Relaxed structures from a DFT study of the asymmetric 61.9° grain boundary (1 -5 5)/(-7 -1 1) (Σ17) in fluorite CoSi2

They can include metastable forms and reference structures, such as a clean host or a free molecule. Learned potentials proposed many of the starting structures, and made any amorphous part.

A form of the boundary (78 Co and 156 Si atoms), relaxed in r2SCAN:
234
Lattice="7.5173 0 0.0011 1.8793 13.4211 0.0046 -3.7498 6.2225 29.3938" pbc="T T T"
Si 3.762 1.312 0.227
Si 7.52 1.312 0.227
Co 1.882 2.668 0.434
Co 5.641 2.669 0.426
Si 3.761 4.001 0.726
Si 7.519 4.002 0.723
Si 3.761 6.585 0.98
Si 7.52 6.584 0.978
Co 1.88 7.91 1.006
Co 5.64 7.911 1
Si 3.758 9.22 1.239
Si 7.519 9.223 1.236
Si 3.761 11.756 1.663
Si 7.519 11.76 1.658
Co 1.882 13.064 1.88
Co 5.636 13.065 1.88
Si 1.879 0.997 2.024
Si 5.638 0.993 2.012
Si 1.884 3.732 2.465
Si 5.643 3.73 2.458
Si 1.883 6.504 2.825
Si 5.643 6.508 2.82
Co 3.764 5.159 2.862
Co 7.521 5.157 2.86
Si 1.879 9.046 2.895
Si 5.642 9.05 2.885
Co 3.761 10.168 3.484
Co 7.516 10.18 3.478
Si 1.883 11.569 3.583
Si 5.635 11.572 3.584
Si 1.888 14.115 3.912
Si 5.639 14.115 3.912
Co 1.883 2.007 4.077
Co 5.642 1.999 4.052
Si 0.001 3.276 4.17
Si 3.764 3.276 4.17
Si 3.764 6.713 4.545
Si 7.529 6.711 4.544
Co 1.889 7.99 4.812
Co 5.649 7.996 4.801
Si 3.762 11.38 5.388
Si 7.521 11.381 5.389
Co -0.002 4.862 5.737
Co 3.771 4.864 5.737
Si 1.886 3.56 5.804
Si 5.643 3.552 5.777
Co 1.889 12.605 5.828
Co 5.635 12.611 5.83
Si 3.761 14.014 5.818
Si 7.521 13.981 5.774
Si 3.76 8.963 6.015
Si 7.525 8.963 6.022
Si 1.883 6.12 6.207
Si 5.643 6.127 6.178
Si 1.888 10.565 6.905
Si 5.639 10.58 6.903
Co 5.641 8.403 7.311
Co 1.883 8.374 7.352
Si 1.87 14.089 7.599
Si 5.66 14.089 7.601
Si 5.641 2.405 7.754
Si 1.883 2.465 7.847
Si 0.021 4.526 7.967
Si 3.746 4.527 7.968
Co 1.885 12.075 8.47
Co 5.643 12.076 8.477
Si 1.883 6.322 8.598
Si 5.642 6.437 8.562
Si 0.006 8.151 8.799
Si 3.76 8.153 8.803
Co -0.023 2.423 9.039
Co 3.787 2.425 9.041
Si 1.884 9.912 9.283
Si 5.643 9.909 9.277
Co 5.641 4.198 9.458
Si 3.762 11.8 9.696
Si 7.525 11.801 9.696
Co -0.027 5.998 9.778
Co 3.796 5.999 9.779
Si 1.88 13.665 10.112
Si 5.646 13.67 10.112
Si 3.761 15.499 10.43
Co 0.008 9.636 10.545
Co 3.761 9.64 10.547
Si 7.522 15.414 10.451
Si 0.083 3.917 10.817
Si 3.684 3.917 10.818
Si 1.883 5.761 11.151
Si 5.642 5.835 11.212
Co 3.764 13.413 11.362
Co 7.521 13.375 11.39
Si 0.002 7.574 11.524
Si 3.764 7.575 11.524
Si 1.886 9.426 11.89
Si 5.641 9.43 11.886
Co 5.643 3.671 12.005
Co 1.883 3.645 12.104
Si 0.008 11.239 12.244
Si 3.766 11.262 12.235
Si 1.891 13.111 12.671
Si 5.635 13.114 12.669
Co 1.883 7.32 12.815
Co 5.641 7.35 12.854
Si 3.766 14.969 13.049
Si 7.523 14.984 13.029
Si -0.014 3.38 13.385
Si 3.78 3.381 13.385
Co 1.892 11.001 13.557
Co 5.64 11.004 13.556
Si 1.887 5.222 13.769
Si 5.643 5.225 13.751
Si 0.01 7.072 14.144
Si 3.757 7.072 14.145
Co 1.873 14.709 14.334
Co 5.659 14.708 14.337
Si 1.888 8.9 14.507
Si 5.643 8.917 14.53
Si 0.008 10.736 14.863
Si 3.763 10.753 14.886
Co -0.008 4.945 15.056
Co 3.778 4.944 15.059
Si 1.894 12.581 15.247
Si 5.641 12.581 15.249
Si 0.008 14.428 15.642
Si 3.764 14.431 15.624
Co 0.012 8.649 15.837
Co 3.759 8.652 15.836
Si 1.871 16.272 16.008
Si 5.665 16.273 16.008
Si 1.885 4.684 16.343
Si -1.872 4.669 16.364
Co 0.01 12.303 16.538
Co 3.768 12.333 16.577
Si 0.016 6.539 16.723
Si 3.76 6.542 16.722
Si 5.643 8.414 17.148
Si 1.886 8.391 17.157
Co 3.768 16.008 17.288
Co 0.008 15.982 17.388
Si 0.01 10.223 17.507
Si 3.765 10.227 17.503
Si 1.887 12.078 17.869
Si 5.649 12.079 17.868
Co 1.887 6.24 18.03
Co -1.87 6.278 18.002
Si 0.009 13.818 18.18
Si 3.768 13.892 18.241
Si 1.967 15.736 18.575
Si 5.568 15.736 18.576
Co 1.89 10.013 18.846
Co 5.643 10.017 18.847
Si -1.871 4.239 18.941
Si 1.89 4.154 18.962
Si 0.005 5.983 19.28
Si 3.771 5.988 19.281
Co 1.856 13.654 19.614
Co 5.679 13.655 19.615
Si -1.874 7.852 19.697
Si 1.889 7.853 19.696
Co 0.01 15.455 19.935
Si 0.008 9.744 20.115
Si 3.767 9.741 20.109
Co 1.864 17.228 20.352
Co 5.674 17.23 20.353
Si 1.891 11.5 20.59
Si 5.645 11.502 20.594
Si 0.009 13.216 20.83
Si 3.768 13.33 20.794
Co 0.008 7.577 20.915
Co 3.766 7.578 20.922
Si 1.905 15.126 21.424
Si 5.63 15.127 21.425
Si 3.768 17.188 21.546
Si 0.01 17.248 21.638
Si -0.009 5.564 21.791
Si 3.781 5.564 21.794
Co 3.768 11.279 22.04
Co 0.01 11.25 22.081
Si 0.012 9.073 22.49
Si 3.763 9.088 22.487
Si 0.008 13.526 23.215
Si 3.768 13.533 23.185
Si -1.873 10.69 23.371
Si 1.891 10.689 23.377
Si 1.89 5.639 23.574
Si -1.87 5.672 23.618
Co 0.017 7.042 23.563
Co 3.762 7.048 23.564
Si 0.008 16.1 23.615
Si 3.766 16.093 23.588
Co 1.88 14.789 23.656
Co 5.654 14.791 23.656
Si -1.87 8.272 24.003
Si 1.889 8.273 24.005
Co 0.002 11.657 24.591
Co 3.763 11.663 24.581
Si -1.877 12.942 24.848
Si 1.887 12.94 24.848
Si 1.887 16.377 25.222
Si 5.65 16.377 25.223
Co 3.768 17.646 25.316
Co 0.009 17.654 25.341
Si 0.012 5.538 25.48
Si 3.763 5.538 25.48
Si 0.016 8.081 25.809
Si 3.768 8.084 25.809
Co -1.865 9.473 25.914
Co 1.89 9.485 25.908
Si 0.009 10.603 26.508
Si 3.772 10.607 26.497
Co -1.87 14.495 26.532
Co 1.887 14.494 26.53
Si 0.008 13.145 26.572
Si 3.768 13.149 26.567
Si 0.008 15.923 26.935
Si 3.767 15.921 26.927
Si 0.013 18.66 27.381
Si 3.772 18.656 27.369
Co 0.015 6.588 27.513
Co 3.769 6.589 27.513
Si -1.868 7.893 27.734
Si 1.89 7.897 27.729
Si -1.867 10.43 28.157
Si 1.893 10.433 28.153
Co 0.011 11.742 28.393
Co 3.772 11.742 28.387
Si -1.869 13.069 28.415
Si 1.89 13.068 28.412
Si -1.868 15.651 28.669
Si 1.89 15.652 28.666
Co 0.01 16.984 28.966
Co 3.769 16.985 28.958
Si -1.869 18.341 29.166
Si 1.89 18.341 29.166

A form of the boundary (78 Co and 156 Si atoms), relaxed in r2SCAN:
234
Lattice="7.5173 0 0 1.8793 13.4211 0.0124 -3.7532 6.1933 29.346" pbc="T T T"
Si 3.766 1.304 0.235
Si 7.515 1.304 0.234
Co 1.883 2.657 0.41
Co 5.641 2.664 0.443
Si 3.76 4 0.722
Si 7.52 3.997 0.721
Si 3.759 6.589 0.974
Si 7.519 6.577 0.973
Co 1.872 7.919 1.009
Co 5.646 7.914 1.007
Si 3.76 9.225 1.218
Si 7.516 9.221 1.258
Si 3.761 11.772 1.636
Si 7.519 11.757 1.67
Co 1.862 13.051 1.884
Co 5.657 13.052 1.883
Si 1.88 0.983 2.011
Si 5.638 1.001 2.024
Si 1.885 3.727 2.451
Si 5.641 3.733 2.467
Co 3.761 5.148 2.848
Co 7.522 5.143 2.846
Si 1.885 6.5 2.823
Si 5.637 6.497 2.822
Si 1.895 9.048 2.899
Si 5.626 9.046 2.898
Co 3.759 10.229 3.392
Si 1.831 11.555 3.591
Si 5.685 11.555 3.589
Co 7.517 10.046 3.712
Si 1.882 14.12 3.906
Si 5.644 14.12 3.905
Co 1.883 2.008 4.046
Co 5.64 2.004 4.066
Si 0.002 3.271 4.174
Si 3.761 3.275 4.174
Si 3.764 6.682 4.549
Si 7.524 6.656 4.543
Co 1.862 7.977 4.798
Co 5.667 7.974 4.797
Si 3.762 11.421 5.272
Si 7.522 11.386 5.561
Si 1.886 3.542 5.803
Si 5.64 3.548 5.81
Co 0.006 4.835 5.753
Co 3.76 4.848 5.751
Co 1.898 12.616 5.797
Co 5.625 12.614 5.799
Si 3.762 14.023 5.786
Si 7.52 13.988 5.789
Si 7.519 8.889 5.897
Si 3.761 8.91 5.999
Si 1.883 6.102 6.213
Si 5.64 6.1 6.212
Si 2.092 10.593 6.887
Si 5.431 10.593 6.888
Co 1.89 8.4 7.34
Co 5.629 8.401 7.34
Si 1.891 14.044 7.589
Si 5.639 14.042 7.588
Si 1.883 2.386 7.803
Si 5.641 2.377 7.797
Co 7.521 10.192 7.846
Si 0.006 4.498 8.017
Si 3.757 4.497 8.019
Co 1.824 12.03 8.465
Co 5.701 12.028 8.467
Si 1.887 6.342 8.583
Si 5.636 6.342 8.581
Si 0.002 8.066 8.807
Si 3.761 8.123 8.789
Co 0.004 2.365 9.009
Co 3.759 2.363 9.009
Si 1.957 9.88 9.288
Si 5.566 9.88 9.288
Si 3.762 11.817 9.636
Si 7.522 11.874 9.734
Co 0.003 6.006 9.775
Co 3.762 6.011 9.774
Si 1.885 13.665 10.094
Si 5.638 13.665 10.093
Co 0.003 9.664 10.447
Si 3.761 15.494 10.402
Si 7.519 15.5 10.402
Co 3.762 9.634 10.569
Si 0.003 3.903 10.749
Si 3.764 3.907 10.745
Si 1.88 5.748 11.134
Si 5.642 5.749 11.131
Co 3.762 13.391 11.343
Co 7.519 13.421 11.379
Si 0.003 7.581 11.488
Si 3.761 7.556 11.505
Si 1.863 9.423 11.867
Si 5.66 9.424 11.866
Co 1.884 3.64 12.044
Co 5.642 3.645 12.047
Si 0.003 11.256 12.219
Si 3.762 11.256 12.225
Si 1.887 13.112 12.652
Si 5.635 13.115 12.653
Co 1.873 7.332 12.8
Co 5.651 7.331 12.797
Si 3.761 14.965 13.014
Si 7.518 14.984 13.034
Si 0.006 3.372 13.353
Si 3.76 3.375 13.352
Co 1.874 10.999 13.532
Co 5.649 10.999 13.536
Si 1.882 5.221 13.723
Si 5.64 5.222 13.725
Si 0.004 7.061 14.115
Si 3.762 7.065 14.105
Co 1.885 14.695 14.316
Co 5.637 14.7 14.317
Si 1.885 8.902 14.498
Si 5.638 8.903 14.483
Si 3.759 10.739 14.843
Si 0.005 10.739 14.857
Co 0.006 4.942 15.023
Co 3.759 4.946 15.024
Si 1.882 12.577 15.236
Si 5.64 12.581 15.225
Si 0.003 14.419 15.616
Si 3.761 14.421 15.617
Co -0.006 8.643 15.804
Co 3.769 8.642 15.808
Si 1.883 16.266 15.988
Si 5.638 16.269 15.988
Si -1.875 4.657 16.306
Si 1.882 4.677 16.326
Co -0.007 12.311 16.543
Co 3.77 12.309 16.54
Si 0.008 6.526 16.687
Si 3.756 6.529 16.688
Si 1.881 8.385 17.115
Si 5.64 8.385 17.121
Co 0.001 15.997 17.294
Co 3.759 16.002 17.296
Si -0.017 10.218 17.474
Si 3.78 10.218 17.473
Si 1.883 12.086 17.835
Si 5.64 12.06 17.853
Co -1.876 6.22 17.962
Co 1.881 6.251 17.997
Si 0.001 13.893 18.209
Si 3.763 13.893 18.206
Si 1.879 15.734 18.596
Si 5.64 15.738 18.591
Co 1.882 10.007 18.771
Si -1.876 4.141 18.939
Si 1.883 4.148 18.938
Co 5.64 9.978 18.893
Si 0.006 5.977 19.247
Si 3.758 5.976 19.246
Si -1.879 7.768 19.606
Co 1.881 13.631 19.567
Co 5.641 13.635 19.565
Si 1.882 7.825 19.704
Si 0.077 9.762 20.052
Si 3.686 9.762 20.052
Co 1.884 17.279 20.331
Co 5.639 17.276 20.331
Si 5.642 11.575 20.533
Si 1.883 11.519 20.552
Si 0.007 13.299 20.759
Si 3.757 13.299 20.758
Co -0.058 7.613 20.873
Co 3.819 7.612 20.875
Si 1.886 15.145 21.321
Si 5.637 15.143 21.323
Co -1.878 9.45 21.494
Si 0.003 17.264 21.543
Si 3.76 17.255 21.538
Si 0.004 5.599 21.753
Si 3.753 5.597 21.752
Co 0.014 11.24 22.001
Co 3.753 11.242 22
Si 0.213 9.049 22.453
Si 3.551 9.048 22.453
Si 0.004 13.542 23.128
Si 3.76 13.54 23.127
Si 1.883 10.732 23.341
Si -1.876 10.752 23.443
Co 0.018 7.027 23.542
Co 3.745 7.025 23.543
Si 0.003 16.094 23.53
Si 3.757 16.099 23.538
Si 1.881 5.618 23.554
Si -1.877 5.654 23.552
Co 1.883 14.794 23.59
Co 5.638 14.806 23.587
Si -1.878 8.255 23.78
Si 1.881 8.22 24.069
Co -0.024 11.668 24.543
Co 3.782 11.664 24.542
Si -1.88 12.985 24.798
Si 1.88 12.96 24.791
Si 1.882 16.366 25.166
Si 5.641 16.37 25.167
Co 0.003 17.638 25.274
Co 3.76 17.634 25.295
Si -0.001 5.522 25.435
Si 3.762 5.522 25.434
Co -1.874 9.595 25.628
Si 3.812 8.087 25.749
Si -0.042 8.086 25.751
Co 1.884 9.412 25.949
Si 0.018 10.595 26.442
Si 3.748 10.593 26.441
Si 0.006 13.145 26.518
Si 3.758 13.142 26.518
Co -1.878 14.498 26.494
Co 1.882 14.494 26.492
Si 0.002 15.908 26.874
Si 3.758 15.914 26.889
Si 0.005 18.64 27.316
Si 3.764 18.659 27.329
Co -0.013 6.59 27.458
Co 3.781 6.59 27.456
Si -1.875 7.884 27.67
Si 1.882 7.869 27.704
Si -1.873 10.42 28.082
Si 1.883 10.416 28.123
Co -0.003 11.728 28.333
Co 3.771 11.723 28.331
Si -1.876 13.065 28.367
Si 1.884 13.053 28.367
Si -1.877 15.644 28.619
Si 1.883 15.642 28.618
Co 0.003 16.978 28.897
Co 3.761 16.984 28.931
Si -1.872 18.337 29.106
Si 1.877 18.337 29.106

A form of the boundary (82 Co and 164 Si atoms), relaxed in r2SCAN:
246
Lattice="7.5173 0 -0.0025 1.8793 13.4211 -0.0044 -3.3737 -5.407 30.7034" pbc="T T T"
Si 1.879 1.334 0.217
Si 5.638 1.334 0.217
Co 3.757 2.658 0.473
Co 7.516 2.658 0.473
Si 1.875 3.98 0.646
Si 5.634 3.98 0.646
Si 1.887 6.551 0.973
Si 5.646 6.551 0.973
Co 3.764 7.851 1.1
Co 7.522 7.851 1.1
Si 1.883 9.171 1.162
Si 5.641 9.171 1.162
Si 1.891 11.868 1.551
Si 5.65 11.868 1.551
Co 1.889 -0.253 1.861
Co 5.648 -0.253 1.861
Si 0.005 1.052 2.101
Si 3.764 1.052 2.101
Si 3.761 3.661 2.544
Si 7.52 3.661 2.544
Co 1.883 5.018 2.731
Co 5.642 5.018 2.731
Si 3.764 6.349 2.866
Si 7.523 6.349 2.866
Si 3.768 8.953 3.053
Si 7.526 8.953 3.053
Co 1.863 10.266 3.161
Co 5.622 10.266 3.161
Si 3.764 11.559 3.432
Si 7.523 11.559 3.432
Si 1.887 0.693 3.96
Si 5.646 0.693 3.96
Co 0.017 2.001 4.229
Co 3.776 2.001 4.229
Si 1.877 3.375 4.367
Si 5.635 3.375 4.367
Si 1.884 6.078 4.735
Si 5.643 6.078 4.735
Si 1.926 8.74 4.752
Si 5.685 8.74 4.752
Co 3.782 7.539 5.027
Co 7.54 7.539 5.027
Si 1.927 11.242 5.147
Si 5.685 11.242 5.147
Co 3.804 12.375 5.715
Co 7.563 12.375 5.715
Si -0.029 0.369 5.796
Si 3.73 0.369 5.796
Si -0.054 3.149 6.195
Si 3.704 3.149 6.195
Co 1.843 4.444 6.428
Co 5.602 4.444 6.428
Si 3.719 5.747 6.425
Si 7.477 5.747 6.425
Co 2.843 9.74 6.642
Co 6.601 9.74 6.642
Si 1.037 8.412 6.961
Si 4.796 8.412 6.96
Si 1 11.014 7.434
Si 4.758 11.014 7.434
Si 1.304 -0.248 7.796
Si 5.063 -0.248 7.796
Co 2.99 7.5 7.846
Co 6.749 7.5 7.846
Si 3.274 1.579 8.071
Si 7.033 1.579 8.068
Si 1.249 3.465 8.406
Si 5.008 3.465 8.406
Co 2.879 11.158 8.726
Co 6.638 11.158 8.726
Si 2.85 5.405 8.755
Si 6.609 5.405 8.755
Si 1.097 7.172 9.211
Si 4.856 7.172 9.211
Co 1.418 1.396 9.306
Co 5.177 1.396 9.306
Si 2.966 9.018 9.603
Si 6.724 9.018 9.603
Co 0.97 5.011 10.033
Co 4.728 5.011 10.033
Si 1.046 10.856 10.035
Si 4.805 10.856 10.035
Si 1.173 -0.718 10.373
Si 4.932 -0.718 10.373
Si -0.569 1.112 10.704
Si 3.19 1.111 10.704
Co 1.089 8.721 10.875
Co 4.848 8.721 10.875
Si 1.171 2.942 11.059
Si 4.93 2.942 11.059
Si 2.91 4.794 11.408
Si 6.669 4.794 11.408
Co -0.709 -0.969 11.652
Co 3.05 -0.969 11.652
Si 1.064 6.601 11.779
Si 4.823 6.601 11.779
Si 2.969 8.48 12.195
Si 6.728 8.48 12.195
Co 3.051 2.691 12.343
Co 6.809 2.691 12.343
Si 1.123 10.316 12.566
Si 4.882 10.316 12.566
Si 1.163 -1.249 12.962
Si 4.921 -1.249 12.962
Co 2.947 6.357 13.078
Co 6.706 6.357 13.078
Si -0.716 0.603 13.328
Si 3.042 0.603 13.328
Si 1.163 2.434 13.666
Si 4.922 2.434 13.666
Co 3.002 10.06 13.871
Co 6.761 10.06 13.871
Si 3.005 4.262 14.034
Si 6.764 4.262 14.034
Si 1.081 6.095 14.387
Si 4.84 6.095 14.387
Co 1.164 0.343 14.632
Co 4.923 0.343 14.632
Si 2.97 7.937 14.767
Si 6.729 7.937 14.767
Si 1.12 9.783 15.16
Si 4.879 9.783 15.16
Co 1.127 4.003 15.35
Co 4.886 4.003 15.35
Si 1.134 -1.777 15.54
Si 4.893 -1.777 15.54
Si -0.716 0.069 15.933
Si 3.042 0.069 15.933
Co 1.09 7.663 16.068
Co 4.848 7.663 16.068
Si 1.173 1.911 16.313
Si 4.931 1.911 16.313
Si -0.751 3.743 16.666
Si 3.008 3.743 16.666
Co -0.748 -2.054 16.829
Co 3.01 -2.054 16.829
Si 1.091 5.571 17.035
Si 4.85 5.571 17.035
Si 2.971 7.403 17.372
Si 6.729 7.403 17.372
Co -0.693 1.649 17.622
Co 3.065 1.649 17.622
Si 1.091 9.254 17.739
Si 4.85 9.254 17.739
Si 1.131 -2.311 18.134
Si 4.889 -2.311 18.134
Co -0.797 5.314 18.358
Co 2.962 5.314 18.358
Si -0.715 -0.474 18.506
Si 3.043 -0.474 18.506
Si 1.19 1.404 18.921
Si 4.948 1.404 18.921
Co 2.963 8.975 19.049
Co 6.722 8.975 19.049
Si -0.656 3.211 19.293
Si 3.103 3.211 19.292
Si 1.083 5.063 19.641
Si 4.841 5.064 19.641
Co 1.165 -0.716 19.826
Co 4.924 -0.716 19.826
Si 2.823 6.894 19.997
Si 6.581 6.894 19.997
Si 1.081 8.723 20.327
Si 4.839 8.723 20.327
Si 1.208 -2.851 20.665
Si 4.967 -2.851 20.665
Co 1.284 2.994 20.668
Co 5.043 2.994 20.668
Si -0.712 -1.013 21.098
Si 3.047 -1.013 21.098
Co 0.835 6.609 21.395
Co 4.594 6.609 21.395
Si 1.157 0.834 21.49
Si 4.915 0.834 21.49
Si -0.597 2.601 21.945
Si 3.162 2.601 21.946
Co -0.625 -3.152 21.974
Co 3.133 -3.152 21.974
Si 1.005 4.541 22.295
Si 4.763 4.541 22.295
Si -1.02 6.426 22.632
Si 2.738 6.426 22.63
Co -0.736 0.505 22.855
Co 3.022 0.505 22.854
Si 0.95 8.254 22.904
Si 4.709 8.254 22.904
Si 1.254 -3.008 23.267
Si 5.013 -3.008 23.267
Si 1.217 -0.407 23.74
Si 4.976 -0.406 23.74
Co -0.589 -1.735 24.059
Co 3.17 -1.735 24.059
Si -1.465 2.258 24.276
Si 2.294 2.258 24.276
Co 0.411 3.562 24.272
Co 4.17 3.562 24.272
Si 2.308 4.856 24.506
Si 6.067 4.856 24.506
Si 2.283 7.637 24.905
Si 6.041 7.637 24.905
Co -1.55 -4.369 24.986
Co 2.208 -4.369 24.986
Si 0.327 -3.237 25.553
Si 4.086 -3.237 25.554
Co -1.527 0.466 25.674
Co 2.231 0.466 25.674
Si 0.328 -0.734 25.949
Si 4.087 -0.734 25.949
Si 0.37 1.928 25.966
Si 4.129 1.928 25.966
Si 0.377 4.63 26.333
Si 4.136 4.63 26.333
Co 2.237 6.004 26.472
Co 5.995 6.004 26.472
Si 0.367 7.312 26.74
Si 4.126 7.312 26.74
Si -1.51 -3.554 27.269
Si 2.249 -3.554 27.269
Co 0.391 -2.261 27.54
Co 4.149 -2.261 27.54
Si -1.514 -0.947 27.648
Si 2.245 -0.947 27.648
Si -1.51 1.656 27.835
Si 2.248 1.656 27.835
Co 0.371 2.988 27.969
Co 4.13 2.988 27.969
Si -1.507 4.344 28.156
Si 2.252 4.344 28.156
Si 2.249 6.953 28.6
Si 6.008 6.953 28.6
Co 0.365 8.258 28.84
Co 4.124 8.258 28.84
Si 0.363 -3.863 29.15
Si 4.121 -3.863 29.15
Si 0.371 -1.166 29.539
Si 4.13 -1.166 29.539
Co -1.51 0.154 29.601
Co 2.249 0.154 29.601
Si 0.367 1.455 29.728
Si 4.126 1.455 29.728
Si 0.379 4.025 30.055
Si 4.138 4.025 30.055
Co -1.503 5.347 30.227
Co 2.256 5.347 30.227
Si 0.375 6.672 30.483
Si 4.133 6.672 30.483

A form of the boundary (78 Co and 156 Si atoms), relaxed in r2SCAN:
234
Lattice="7.5173 0 0.0023 1.8793 13.4211 0.001 -3.7275 6.0386 29.2775" pbc="T T T"
Si 3.756 1.302 0.232
Si 7.526 1.303 0.228
Co 1.881 2.667 0.43
Co 5.642 2.658 0.39
Si 3.761 3.999 0.709
Si 7.517 4.004 0.711
Si 3.762 6.581 0.952
Si 7.515 6.596 0.962
Co 1.889 7.918 1.015
Co 5.63 7.936 1.027
Si 7.523 9.23 1.245
Si 3.756 9.225 1.28
Si 3.764 11.745 1.707
Si 7.524 11.761 1.667
Co 1.902 13.04 1.884
Co 5.625 13.034 1.882
Si 1.882 0.99 2.006
Si 5.639 0.97 1.982
Si 5.639 3.742 2.42
Si 1.88 3.752 2.444
Co 3.761 5.166 2.835
Co 7.514 5.165 2.846
Si 1.872 6.503 2.82
Si 5.639 6.517 2.823
Si 1.874 9.046 2.911
Si 5.651 9.065 2.925
Co 7.54 10.225 3.437
Si 5.61 11.549 3.638
Si 1.933 11.567 3.643
Co 3.742 10.045 3.767
Si 1.881 14.143 3.872
Si 5.635 14.112 3.878
Co 1.885 2.018 4.038
Co 5.626 2.015 3.994
Si -0.006 3.273 4.132
Si 3.759 3.275 4.124
Si 3.754 6.689 4.534
Si 7.505 6.717 4.549
Co 1.885 7.988 4.821
Co 5.602 8.008 4.83
Si 7.605 11.377 5.392
Si 5.643 3.535 5.741
Co -0.005 4.84 5.712
Co 3.77 4.828 5.71
Si 3.663 11.38 5.663
Si 7.477 14.009 5.708
Si 1.883 3.546 5.773
Co 5.636 12.585 5.776
Co 1.85 12.734 5.79
Si 3.79 14.013 5.752
Si 3.694 8.911 5.942
Si 7.588 8.928 6.092
Si 1.882 6.092 6.178
Si 5.634 6.103 6.154
Si 5.831 10.534 6.827
Co 5.611 8.381 7.333
Co 1.919 8.202 7.418
Si 1.9 14.14 7.492
Si 5.667 14.031 7.554
Si 5.627 2.378 7.716
Si 1.913 2.439 7.814
Si 1.873 11.724 7.82
Si 0.041 4.447 7.934
Si 3.737 4.447 7.931
Co 3.632 10.257 7.881
Co 5.624 11.992 8.388
Si 5.65 6.328 8.522
Si 1.894 6.191 8.587
Si -0.013 8.02 8.745
Si 3.771 7.971 8.807
Co -0.011 2.31 8.999
Co 3.795 2.345 9.014
Si 1.822 9.632 9.209
Si 5.702 9.823 9.234
Co 5.662 4.087 9.421
Si 7.528 11.662 9.523
Si 3.865 11.757 9.683
Co -0.028 5.891 9.756
Co 3.821 5.87 9.771
Si 1.916 13.569 9.981
Si 5.668 13.592 10.03
Co 3.75 9.59 10.424
Si 7.532 15.334 10.413
Si 3.777 15.431 10.394
Co 0.033 9.559 10.494
Si 0.088 3.819 10.792
Si 3.701 3.816 10.809
Si 1.893 5.666 11.122
Si 5.656 5.734 11.19
Co 7.585 13.233 11.215
Co 3.756 13.315 11.256
Si 0.014 7.492 11.476
Si 3.772 7.506 11.466
Si 1.903 9.33 11.839
Si 5.64 9.343 11.81
Co 5.657 3.566 11.981
Co 1.888 3.552 12.079
Si 0.025 11.141 12.192
Si 3.775 11.171 12.192
Si 1.901 13.015 12.606
Si 5.67 13.008 12.561
Co 1.899 7.236 12.769
Co 5.644 7.281 12.797
Si 7.549 14.846 12.934
Si 3.778 14.858 12.981
Si 3.793 3.282 13.347
Si -0.005 3.297 13.362
Co 1.909 10.904 13.498
Co 5.651 10.909 13.483
Si 1.892 5.14 13.734
Si 5.658 5.146 13.707
Si 0.016 6.988 14.091
Si 3.768 6.977 14.097
Co 5.683 14.581 14.24
Co 1.884 14.604 14.266
Si 1.895 8.807 14.458
Si 5.663 8.827 14.489
Si 0.016 10.633 14.79
Si 3.783 10.654 14.821
Co -0.005 4.88 15.039
Co 3.794 4.857 15.013
Si 1.91 12.483 15.182
Si 5.662 12.473 15.188
Si 3.786 14.321 15.544
Si 0.02 14.315 15.572
Co 0.027 8.551 15.796
Co 3.769 8.557 15.781
Si 1.885 16.178 15.931
Si 5.683 16.164 15.916
Si -1.871 4.615 16.344
Si 1.9 4.602 16.298
Co 0.034 12.179 16.482
Co 3.779 12.224 16.509
Si 3.777 6.446 16.672
Si 0.008 6.452 16.717
Si 1.903 8.29 17.087
Si 5.653 8.319 17.087
Co 3.79 15.909 17.199
Co 0.021 15.895 17.298
Si 3.775 10.131 17.44
Si 0.038 10.118 17.468
Si 1.906 11.955 17.812
Si 5.665 11.968 17.802
Co 1.922 6.146 18.022
Co -1.907 6.228 18.063
Si 0.023 13.727 18.089
Si 3.785 13.794 18.156
Si 1.978 15.645 18.469
Si 5.59 15.642 18.486
Co 5.645 9.901 18.784
Si 1.901 4.029 18.884
Si -1.854 4.126 18.865
Co 1.928 9.871 18.854
Si 0.01 5.869 19.249
Si 3.762 5.891 19.297
Co 1.857 13.591 19.507
Co 5.706 13.57 19.523
Si 1.813 7.704 19.596
Si -1.85 7.798 19.756
Co 0.016 15.373 19.858
Si -0.024 9.637 20.045
Si 3.856 9.828 20.069
Co 1.883 17.116 20.264
Co 5.689 17.151 20.279
Si 5.691 11.44 20.533
Si 1.907 11.49 20.471
Si 3.784 13.269 20.692
Si 0.028 13.133 20.757
Co 0.054 7.469 20.891
Si 1.941 15.014 21.347
Si 5.637 15.014 21.345
Co 2.046 9.203 21.397
Si 3.805 7.736 21.459
Si 3.765 17.022 21.465
Si 0.051 17.083 21.562
Si 0.011 5.429 21.724
Si 3.778 5.32 21.786
Co 0.067 11.08 21.946
Co 3.759 11.259 21.86
Si -0.153 8.927 22.452
Si 0.044 13.357 23.125
Si 3.796 13.368 23.101
Si -1.91 10.533 23.187
Si 1.984 10.55 23.336
Si 1.888 5.448 23.527
Co 3.828 6.727 23.488
Co 0.042 6.876 23.503
Si 0.035 15.926 23.537
Si 3.795 15.914 23.506
Si -1.799 5.452 23.57
Si 2.015 8.081 23.616
Co 1.908 14.633 23.569
Co 5.683 14.621 23.566
Si -1.927 8.084 23.887
Co 0.076 11.452 24.448
Co 3.793 11.472 24.457
Si -1.827 12.744 24.73
Si 1.924 12.772 24.744
Si 5.684 16.188 25.147
Si 1.919 16.185 25.154
Co 3.793 17.443 25.24
Co 0.052 17.446 25.285
Si 0.044 5.349 25.401
Si 3.797 5.317 25.407
Co 1.936 9.416 25.511
Si 0.068 7.912 25.64
Si 3.745 7.894 25.636
Co -1.862 9.235 25.842
Si 0.027 10.395 26.353
Si 3.804 10.415 26.368
Co -1.835 14.296 26.433
Co 1.917 14.295 26.443
Si 0.039 12.943 26.456
Si 3.806 12.958 26.459
Si 3.798 15.708 26.835
Si 0.039 15.719 26.858
Si 0.039 18.491 27.297
Si 3.796 18.47 27.273
Co 0.053 6.427 27.397
Co 3.776 6.421 27.394
Si -1.846 7.7 27.611
Si 1.914 7.715 27.572
Si -1.845 10.23 28.033
Si 1.922 10.236 27.998
Co 0.048 11.525 28.252
Co 3.789 11.543 28.264
Si -1.837 12.864 28.317
Si 1.916 12.88 28.327
Si -1.839 15.457 28.568
Si 1.917 15.462 28.569
Co 3.797 16.794 28.848
Co 0.036 16.802 28.889
Si 1.922 18.158 29.046
Si -1.848 18.157 29.051
